Relaxed structures from a DFT study of an ordered monolayer of the carboxylic acid C5H10O2 (R-COOH → RCOO* + H*, R = butyl, H* on a surface anion) on bare α-Al2O3(0001)

They can include metastable forms, forms that only their symmetry keeps from distorting, and reference structures, such as a clean host or a free molecule. Many lattices were held, and may come from another functional. Learned potentials proposed many of the starting structures, and made any amorphous part.

A slab (8 Al, 5 C, 10 H and 14 O atoms), relaxed in rev-vdW-DF2 with the first 5 atoms held:
37
Lattice="4.4914 -1.5559 0 -0.8983 4.6676 0 0 0 36" pbc="T T F"
Al 0.001 0 1
O 2.917 -0.966 1.137
O 1.299 1.069 1.137
O 3.871 1.453 1.137
Al 0.899 2.593 2.002
Al 2.696 0.52 2.301
O -0.219 1.623 3.305
O 2.3 2.118 3.289
O 0.619 4.045 3.303
Al -0.897 4.664 4.185
Al 0.896 2.6 4.637
O 1.148 0.978 5.491
O 3.855 1.688 5.508
O 2.215 3.576 5.523
Al 2.717 0.498 6.447
Al 0.042 0.067 6.785
O 1.549 -0.373 7.641
O 4.13 0.064 7.605
O 2.473 2.076 7.832
Al 0.829 2.698 8.279
H 2.803 1.626 8.721
O 2.982 1.025 10.136
O 0.738 2.611 10.065
C -0.396 2.323 10.644
H -0.1 0.546 11.72
C 4.182 0.051 11.969
H 3.185 0.076 12.436
H 1.754 2.036 12.43
C 0.768 2.134 12.916
H 0.61 3.217 13.084
H 0.922 0.326 14.083
C 0.752 1.404 14.259
H -0.257 1.479 14.703
H 2.806 1.857 14.84
C 1.786 1.931 15.251
H 1.603 2.992 15.49
H 1.762 1.366 16.197

A slab (8 Al, 5 C, 10 H and 14 O atoms), relaxed in rev-vdW-DF2 with the first 5 atoms held:
37
Lattice="4.4914 -1.5559 0 -0.8983 4.6676 0 0 0 36" pbc="T T F"
Al 0.001 0 1
O 2.917 -0.966 1.137
O 1.299 1.069 1.137
O 3.871 1.453 1.137
Al 0.899 2.593 2.002
Al 2.695 0.518 2.301
O -0.218 1.623 3.302
O 2.298 2.111 3.306
O 0.612 4.043 3.289
Al 0.007 0 4.182
Al 0.894 2.586 4.639
O 3.068 -1.05 5.502
O 1.104 0.938 5.508
O -0.614 3.238 5.514
Al 2.708 0.549 6.466
Al 3.514 3.116 6.772
O 2.39 1.982 7.605
O 4.063 -0.026 7.658
O 1.442 -0.457 7.812
Al 0.878 2.492 8.282
H 1.366 0.014 8.733
O 1.153 2.617 10.053
O 1.115 0.387 10.236
C 1.319 1.519 10.727
H 2.91 1.439 12.083
C 1.828 1.673 12.14
H 1.749 2.731 12.435
H 1.176 -0.283 12.781
C 1.153 0.755 13.158
H 0.083 1.027 13.246
H 2.877 0.526 14.433
C 1.82 0.836 14.531
H 1.847 1.891 14.862
H 0.198 3.591 15.291
C 1.13 -0.017 15.593
H 0.089 0.312 15.753
H 1.652 0.042 16.561

A slab (8 Al, 5 C, 10 H and 14 O atoms), relaxed in rev-vdW-DF2 with the first 5 atoms held:
37
Lattice="4.4914 -1.5559 0 -0.8983 4.6676 0 0 0 36" pbc="T T F"
Al 0.001 0 1
O 2.917 -0.966 1.137
O 1.299 1.069 1.137
O 3.871 1.453 1.137
Al 0.899 2.593 2.002
Al 2.697 0.518 2.301
O -0.213 1.619 3.289
O 2.296 2.111 3.303
O 0.618 4.047 3.306
Al 4.488 -1.554 4.184
Al 0.906 2.593 4.637
O 3.129 -1.069 5.507
O 1.091 0.963 5.522
O 3.867 1.63 5.49
Al 2.666 0.511 6.446
Al -0.861 4.599 6.785
O 1.584 -0.495 7.602
O 2.495 1.958 7.637
O 4.155 -0.067 7.836
Al 1.026 2.603 8.278
H 3.607 -0.128 8.724
O 0.998 2.718 10.057
O 2.989 0.014 10.164
C 1.31 3.84 10.653
H -0.408 4.397 11.711
C 0.619 4.071 11.974
H 2.217 1.402 12.383
H 0.498 3.093 12.469
C 2.181 0.422 12.891
H 3.233 0.13 13.061
H 0.413 0.853 14.053
C 1.457 0.537 14.232
H 1.39 -0.464 14.695
H 2.189 2.519 14.781
C 2.126 1.504 15.206
H 3.155 1.182 15.44
H 1.572 1.569 16.155

A slab (24 Al, 10 C, 20 H and 40 O atoms), relaxed in rev-vdW-DF2 with the first 15 atoms held:
94
Lattice="2.6948 7.7793 0 -5.3896 6.2234 0 0 0 36" pbc="T T F"
Al -0.897 4.668 1
Al -5.389 6.224 1
Al -1.796 9.335 1
O -0.621 3.009 1.137
O -2.472 5.258 1.137
O 0.401 5.737 1.137
O -4.091 7.293 1.137
O -1.519 7.677 1.137
O 1.121 8.369 1.137
O -3.37 9.925 1.137
O -0.498 10.404 1.137
O -2.417 12.344 1.137
Al 0.899 2.594 2.002
Al -3.592 4.149 2.002
Al 0.001 7.261 2.002
Al -2.689 6.739 2.302
Al 0.894 9.855 2.304
Al -3.591 11.41 2.303
O -0.204 1.611 3.3
O -2.178 3.671 3.321
O 0.604 4.04 3.3
O -3.879 5.618 3.321
O -1.116 6.291 3.287
O 1.399 6.773 3.293
O -3.093 8.342 3.304
O -0.274 8.713 3.286
O -2.024 10.953 3.312
Al -0.893 4.704 4.222
Al 2.668 7.761 4.192
Al -1.772 9.322 4.21
Al -4.488 8.819 4.531
Al -3.591 4.154 4.658
Al 0.006 7.254 4.656
O -2.281 5.159 5.516
O 0.217 5.621 5.495
O -1.519 7.892 5.47
O 1.327 8.279 5.486
O -0.706 10.285 5.471
O -2.404 12.585 5.522
O -0.541 3.138 5.592
O -4.28 7.28 5.646
O -3.271 9.781 5.587
Al -2.598 6.756 6.532
Al 0.822 9.847 6.483
Al 1.789 5.221 6.61
Al 2.656 7.724 6.795
Al -0.903 4.692 6.874
Al -1.76 9.332 6.859
Al -4.447 8.843 7.172
O -2.051 3.533 7.606
O -0.232 8.861 7.631
O -0.364 1.522 7.741
O 0.629 4.238 7.678
O -1.278 6.213 7.711
O 1.535 6.698 7.687
O -2.913 8.206 7.656
O -2.146 10.891 7.663
O -3.872 5.772 7.755
Al -0.007 7.255 8.309
Al -0.847 11.826 8.314
H -0.745 1.493 8.731
H -3.828 6.278 8.715
H -1.701 9.633 10.035
O -3.288 4.334 10.065
O -3.681 6.551 10.114
O 0.038 7.44 10.088
O 1.427 9.233 10.136
H 1.279 3.923 10.348
C -3.221 5.509 10.642
C 0.593 8.472 10.679
H -2.467 8.364 10.962
C -2.163 9.42 11.016
C -3.403 10.299 11.178
H -3.138 11.371 11.194
H -1.523 6.042 11.716
C -2.498 5.579 11.962
C 0.109 8.713 12.088
C -1.131 9.646 12.121
H -3.931 10.072 12.123
H -0.784 10.686 12.058
H -2.289 4.558 12.316
H -0.145 7.735 12.527
H -3.412 7.421 12.638
H -2.539 13.504 12.583
H 0.923 9.163 12.675
C -3.23 6.404 13.024
H -1.61 9.529 13.112
C -4.56 5.784 13.458
H -1.698 12.521 13.788
H -2.567 6.509 13.903
H -0.007 1.402 14.272
C -5.23 6.579 14.577
H 1.88 7.705 14.856
H -4.598 6.596 15.481

A slab (24 Al, 10 C, 20 H and 40 O atoms), relaxed in rev-vdW-DF2 with the first 15 atoms held:
94
Lattice="1.7966 12.4468 0 -4.4914 1.5559 0 0 0 36" pbc="T T F"
Al -4.49 1.556 1
Al -0.897 4.668 1
Al -1.796 9.335 1
O -1.574 0.59 1.137
O -3.192 2.625 1.137
O -0.621 3.009 1.137
O -2.472 5.258 1.137
O 0.401 5.737 1.137
O -1.519 7.677 1.137
O 1.121 8.369 1.137
O -0.498 10.404 1.137
O -2.417 12.344 1.137
Al -3.592 4.149 2.002
Al 0.001 7.261 2.002
Al -0.897 11.929 2.002
Al -1.796 2.071 2.316
Al -2.693 6.74 2.295
Al 0.9 9.86 2.295
O -0.211 1.627 3.317
O -2.198 3.667 3.327
O -3.87 5.603 3.333
O -1.115 6.272 3.288
O -3.095 8.323 3.28
O -0.288 8.709 3.267
O -2.013 10.969 3.278
O 0.506 11.463 3.293
O -1.176 13.393 3.315
Al -1.798 9.35 4.145
Al -0.001 0 4.209
Al -0.908 4.66 4.213
Al 0.006 7.275 4.595
Al -0.883 11.93 4.649
Al -3.599 4.142 4.667
O -1.519 7.846 5.438
O -3.166 9.783 5.434
O -0.642 10.265 5.434
O -1.374 0.496 5.54
O 0.156 5.657 5.524
O -2.421 12.562 5.491
O -3.388 2.535 5.582
O -0.617 3.217 5.558
O -2.25 5.171 5.556
Al -2.767 6.784 6.295
Al -1.828 2.07 6.518
Al 0.916 9.828 6.459
Al -1.714 9.285 6.703
Al -2.686 13.916 6.832
Al -0.823 4.667 6.892
O -2.185 10.802 7.509
O -3.7 5.774 7.614
O -2.773 8.11 7.605
O -0.222 8.863 7.583
O -2.941 1.05 7.715
O 0.632 11.33 7.729
O -0.334 1.518 7.792
O -1.951 3.565 7.751
O -0.905 6.22 8.196
Al -0.982 11.807 8.243
Al -3.47 4.193 8.296
Al 0.457 7.484 8.344
H -1.773 6.625 8.44
H -0.799 1.342 8.699
O -3.27 9.74 9.872
O -1.642 11.363 9.968
O -3.757 4.286 10.07
O -1.117 1.445 10.249
C -2.704 10.779 10.383
C -0.356 2.332 10.69
H -0.954 4.1 11.618
H 0.086 9.634 11.584
C 1.181 9.727 11.669
H 1.442 10.788 11.802
C -0.667 3.088 11.962
H -2.658 2.296 12.187
H 0.271 3.216 12.529
H -2.895 9.372 12.617
H -1.147 0.417 12.751
C -1.773 2.481 12.82
C -2.81 10.447 12.863
H -1.738 10.657 13.023
C -1.365 1.183 13.518
H -2.072 3.223 13.584
H -1.599 12.961 13.928
H -0.16 8.905 13.987
H -0.425 1.346 14.078
C 0.9 9.177 14.146
H 0.912 10.263 14.349
C -0.652 13.124 14.468
H -0.369 12.174 14.948
H -3.039 8.889 15.174
H -2.647 1.409 15.269
C -3.039 9.977 15.353
H -2.001 10.28 15.568
H 0.854 8.612 16.257

A slab (24 Al, 10 C, 20 H and 40 O atoms), relaxed in rev-vdW-DF2 with the first 15 atoms held:
94
Lattice="2.6948 7.7793 0 -5.3896 6.2234 0 0 0 36" pbc="T T F"
Al -0.897 4.668 1
Al -5.389 6.224 1
Al -1.796 9.335 1
O -0.621 3.009 1.137
O -2.472 5.258 1.137
O 0.401 5.737 1.137
O -4.091 7.293 1.137
O -1.519 7.677 1.137
O 1.121 8.369 1.137
O -3.37 9.925 1.137
O -0.498 10.404 1.137
O -2.417 12.344 1.137
Al 0.899 2.594 2.002
Al -3.592 4.149 2.002
Al 0.001 7.261 2.002
Al -1.794 2.071 2.298
Al -2.699 6.742 2.301
Al -3.59 11.412 2.305
O -0.214 1.618 3.286
O -2.202 3.653 3.289
O 0.627 4.047 3.283
O -3.889 5.596 3.294
O -1.124 6.3 3.286
O 1.4 6.784 3.3
O -3.079 8.342 3.316
O -0.284 8.717 3.315
O -2.005 10.951 3.325
Al -0.911 4.672 4.142
Al 0.001 0.007 4.198
Al -1.783 9.332 4.227
Al -0.02 7.256 4.636
Al -4.443 8.819 4.623
Al -0.921 11.925 4.651
O -0.59 3.232 5.416
O -2.307 5.134 5.453
O 0.202 5.618 5.451
O -4.298 7.185 5.486
O 1.278 8.252 5.513
O -3.146 9.853 5.545
O -2.448 12.53 5.54
O -1.504 7.905 5.557
O -0.672 10.264 5.597
Al -1.68 2.115 6.32
Al 1.717 5.198 6.445
Al -2.751 6.755 6.493
Al -0.9 4.629 6.707
Al 2.627 7.735 6.847
Al -1.773 9.308 6.88
O -0.468 1.525 7.647
O -2.011 3.461 7.58
O 0.632 4.209 7.616
O -1.385 6.115 7.552
O -3.919 5.818 7.659
O 1.493 6.607 7.711
O -2.977 8.261 7.675
O -1.962 10.896 7.972
O -0.366 8.66 8.109
Al 0.835 2.565 8.229
Al -3.285 4.368 8.304
Al -0.098 6.873 8.378
H 0.345 9.247 8.461
H -2.503 10.676 8.807
O -2.489 4.886 9.907
O -0.621 6.234 10.044
O 0.808 2.585 10.055
O -2.951 10.358 10.313
C -1.561 5.503 10.532
C -3.753 9.519 10.775
H -0.815 7.951 11.948
C -1.563 5.335 12.039
H -1.606 4.246 12.222
H 0.534 5.771 12.184
C -3.81 9.262 12.269
H -2.534 5.724 12.403
H -3.591 8.188 12.42
H 0.529 3.157 12.591
H 1.588 8.007 12.665
C -0.383 5.99 12.753
H -1.829 9.926 12.806
H -3.036 11.195 12.842
C -0.518 7.505 12.914
C -2.872 10.135 13.096
C 0.776 8.16 13.396
H 0.653 9.247 13.536
H -1.336 7.718 13.625
H -0.26 5.529 13.75
H 1.105 7.735 14.359
C -3.046 9.939 14.601
H 1.297 3.94 14.881
H -2.888 8.876 14.861
H -1.045 10.585 15.177
H -2.26 11.883 15.191
C -2.096 10.816 15.415
H -2.234 10.675 16.497

A slab (16 Al, 5 C, 10 H and 26 O atoms), relaxed in rev-vdW-DF2 with the first 10 atoms held:
57
Lattice="2.6948 7.7793 0 -4.4914 1.5559 0 0 0 36" pbc="T T F"
Al -4.49 1.556 1
Al -0.897 4.668 1
O -1.574 0.59 1.137
O -3.192 2.625 1.137
O -0.621 3.009 1.137
O -2.472 5.258 1.137
O 0.401 5.737 1.137
O -1.519 7.677 1.137
Al -3.592 4.149 2.002
Al 0.001 7.261 2.002
Al -1.796 2.074 2.302
Al 1.797 5.186 2.303
O -0.214 1.618 3.302
O -2.191 3.666 3.301
O 0.614 4.042 3.291
O -1.118 6.293 3.299
O 1.4 6.782 3.302
O -0.283 8.713 3.299
Al -0.892 4.673 4.189
Al -1.794 9.331 4.184
Al -3.586 4.148 4.625
Al -0.007 7.254 4.642
O -1.412 0.499 5.514
O -3.378 2.507 5.526
O -0.618 3.216 5.499
O -2.296 5.148 5.504
O 0.22 5.623 5.492
O -1.516 7.903 5.527
Al -1.771 2.097 6.456
Al 1.791 5.189 6.52
Al -0.912 4.675 6.783
Al 2.637 7.771 6.772
O -0.397 1.52 7.685
O -2.049 3.529 7.675
O 0.601 4.257 7.676
O -1.305 6.189 7.657
O 1.552 6.671 7.679
O -2.982 1.087 7.759
Al 0.885 2.614 8.022
Al 0.003 7.12 8.279
H -3.003 1.557 8.661
H -2.691 6.558 9.829
H 0.149 2.972 10.008
H -2.542 4.128 10.11
O -0.172 7.285 10.06
O -3.472 1.662 10.286
C -3.391 4.669 10.576
C -0.801 8.256 10.679
C 1.415 4.593 10.776
H 0.489 5.146 10.987
H -3.589 4.119 11.51
H -1.212 5.72 11.802
C -2.072 6.402 11.905
C -1.564 7.85 11.927
H 2.101 7.012 12.048
H -0.882 8.005 12.785
H -2.538 6.172 12.881

A slab (16 Al, 5 C, 10 H and 26 O atoms), relaxed in rev-vdW-DF2 with the first 10 atoms held:
57
Lattice="2.6948 7.7793 0 -4.4914 1.5559 0 0 0 36" pbc="T T F"
Al -4.49 1.556 1
Al -0.897 4.668 1
O -1.574 0.59 1.137
O -3.192 2.625 1.137
O -0.621 3.009 1.137
O -2.472 5.258 1.137
O 0.401 5.737 1.137
O -1.519 7.677 1.137
Al -3.592 4.149 2.002
Al 0.001 7.261 2.002
Al -1.796 2.074 2.302
Al 1.796 5.186 2.303
O -0.213 1.618 3.304
O -2.192 3.666 3.302
O 0.613 4.042 3.291
O -1.118 6.294 3.297
O 1.4 6.783 3.301
O -0.282 8.715 3.298
Al -0.893 4.674 4.188
Al -1.793 9.33 4.184
Al -3.588 4.147 4.627
Al -0.005 7.256 4.641
O -1.413 0.504 5.515
O -3.377 2.508 5.533
O -0.62 3.217 5.504
O -2.298 5.147 5.502
O 0.219 5.622 5.486
O -1.512 7.906 5.522
Al -1.772 2.101 6.466
Al 1.792 5.19 6.513
Al -0.917 4.675 6.781
Al 2.639 7.774 6.769
O -1.305 6.192 7.646
O -0.402 1.521 7.689
O -2.057 3.537 7.685
O 0.599 4.265 7.677
O 1.557 6.669 7.656
O -2.992 1.083 7.782
Al 0.874 2.621 8.032
Al 0.015 7.107 8.262
H -3.038 1.521 8.69
H 0.182 3.729 10.011
H -1.787 5.56 10.021
O -0.07 7.168 10.045
H -3.424 3.653 10.082
O -3.531 1.471 10.408
C 0.854 3.069 10.59
C -0.719 8.059 10.76
C -2.336 5.343 10.95
H 1.18 5.704 11.144
H 0.275 2.731 11.465
H -1.695 4.67 11.548
C -2.595 6.645 11.714
C -1.347 7.51 12.021
H -0.593 6.901 12.55
H 1.412 4.853 12.68
H -1.635 8.355 12.663

A slab (16 Al, 5 C, 10 H and 26 O atoms), relaxed in rev-vdW-DF2 with the first 10 atoms held:
57
Lattice="2.6948 7.7793 0 -4.4914 1.5559 0 0 0 36" pbc="T T F"
Al -4.49 1.556 1
Al -0.897 4.668 1
O -1.574 0.59 1.137
O -3.192 2.625 1.137
O -0.621 3.009 1.137
O -2.472 5.258 1.137
O 0.401 5.737 1.137
O -1.519 7.677 1.137
Al -3.592 4.149 2.002
Al 0.001 7.261 2.002
Al -1.792 2.078 2.306
Al -2.695 6.738 2.301
O -0.228 1.614 3.31
O -2.208 3.671 3.286
O 0.609 4.066 3.308
O -1.098 6.284 3.289
O 1.431 6.778 3.327
O -0.282 8.703 3.303
Al -4.462 1.572 4.248
Al -0.929 4.655 4.193
Al 0.019 7.257 4.539
Al 0.895 2.598 4.667
O -3.389 2.508 5.498
O -0.639 3.237 5.475
O -2.271 5.177 5.485
O 0.217 5.719 5.591
O -1.41 7.81 5.599
O 1.266 8.215 5.577
Al -1.79 2.126 6.597
Al 1.782 5.155 6.553
Al -0.894 4.595 6.8
Al -4.449 1.617 6.92
Al 0.053 7.285 7.223
O 0.638 4.213 7.632
O -2.926 1.138 7.688
O -0.365 1.602 7.686
O -2.07 3.602 7.657
O -1.251 6.178 7.727
O 1.599 6.656 7.653
Al 0.897 2.624 8.305
H -1.445 5.94 8.793
H -2.047 1.995 10.117
O -3.343 4.248 10.081
O -1.443 5.476 10.079
C -2.226 4.648 10.616
H 0.679 7.314 10.564
C -1.848 1.632 11.14
H -0.851 8.04 11.105
H -0.752 1.576 11.231
C 0.238 8.02 11.285
C -1.873 4.061 11.962
H -3.49 2.632 12.14
H -0.777 4.122 12.062
C -2.387 2.631 12.169
H 0.403 7.608 12.296
H -2.297 4.74 12.726
H -2.103 2.304 13.186

A slab (16 Al and 24 O atoms), relaxed in rev-vdW-DF2 with the first 10 atoms held:
40
Lattice="2.6948 7.7793 0 -4.4914 1.5559 0 0 0 36" pbc="T T F"
Al -4.49 1.556 1
Al -0.897 4.668 1
O -1.574 0.59 1.137
O -3.192 2.625 1.137
O -0.621 3.009 1.137
O -2.472 5.258 1.137
O 0.401 5.737 1.137
O -1.519 7.677 1.137
Al -3.592 4.149 2.002
Al 0.001 7.261 2.002
Al -1.795 2.075 2.303
Al -2.694 6.742 2.303
O -0.216 1.619 3.301
O -2.191 3.669 3.302
O 0.613 4.046 3.301
O -1.114 6.287 3.301
O 1.402 6.781 3.301
O -0.285 8.714 3.301
Al -4.49 1.556 4.202
Al -0.897 4.668 4.203
Al -3.591 4.149 4.617
Al 0.002 7.261 4.617
O -3.374 2.529 5.518
O -0.611 3.215 5.518
O -2.297 5.147 5.518
O 0.22 5.641 5.518
O -1.509 7.881 5.518
O 1.296 8.259 5.517
Al -1.795 2.074 6.522
Al -2.692 6.742 6.521
Al -4.488 1.555 6.805
Al -0.895 4.667 6.805
O -2.968 1.146 7.687
O -0.403 1.52 7.689
O -2.01 3.555 7.688
O 0.624 4.258 7.689
O -1.302 6.187 7.688
O 1.585 6.667 7.689
Al 0.003 7.258 7.847
Al -3.59 4.148 7.851
